Relaxed structures: BiClTe on antimonene

In the stack, the two sheets are strained by up to about 3% to share a cell.

The stack (Bi12Cl12Sb26Te12), relaxed in r2SCAN+rVV10:
62
Lattice="14.6974 0 0 -7.3487 12.7283 0 0 0 22.7835" pbc="T T F"
Sb 14.682 0.006 6.952
Sb 10.724 0.974 7.009
Sb 6.789 1.964 7.032
Sb 2.811 2.956 6.999
Sb -1.157 3.937 7.005
Sb 9.61 4.898 7.029
Sb 5.65 5.855 7.02
Sb 1.687 6.847 7.019
Sb -2.241 7.846 7.011
Sb 8.498 8.8 6.973
Sb 4.516 9.756 6.985
Sb 0.581 10.765 7.019
Sb -3.365 11.769 6.979
Sb 4.501 1.323 8.632
Sb 0.535 2.279 8.606
Sb 10.195 7.198 8.637
Sb 6.244 8.154 8.617
Sb -1.692 10.138 8.64
Sb -5.649 11.112 8.571
Sb 5.091 12.046 8.597
Sb 8.477 0.316 8.66
Sb 11.3 3.25 8.651
Sb 7.353 4.247 8.668
Sb 3.381 5.222 8.656
Sb -0.571 6.204 8.66
Sb 2.271 9.123 8.652
Te 5.213 0.157 12.387
Te 12.563 0.187 12.404
Te 1.555 2.288 12.398
Te 8.886 2.296 12.374
Te -2.132 4.412 12.376
Te 5.213 4.409 12.375
Te 1.539 6.536 12.365
Te 8.869 6.529 12.383
Te -2.147 8.644 12.377
Te 5.198 8.668 12.392
Te -5.82 10.768 12.418
Te 1.53 10.785 12.374
Bi 3.982 6.532 14.15
Bi 0.31 8.653 14.142
Bi 0.312 0.176 14.181
Bi 7.662 0.173 14.156
Bi 3.996 2.291 14.164
Bi 11.328 2.301 14.164
Bi 0.314 4.419 14.151
Bi 7.657 4.41 14.159
Bi -3.366 6.529 14.152
Bi 7.652 8.645 14.174
Bi -3.357 10.771 14.168
Bi 3.975 10.782 14.164
Cl 2.77 0.166 15.788
Cl 10.104 0.181 15.789
Cl -0.911 2.304 15.788
Cl 6.445 2.29 15.794
Cl 2.767 4.413 15.781
Cl 10.101 4.418 15.791
Cl -0.916 6.534 15.778
Cl 6.424 6.523 15.79
Cl -4.593 8.644 15.786
Cl 2.756 8.656 15.779
Cl -0.907 10.773 15.783
Cl 6.427 10.782 15.785
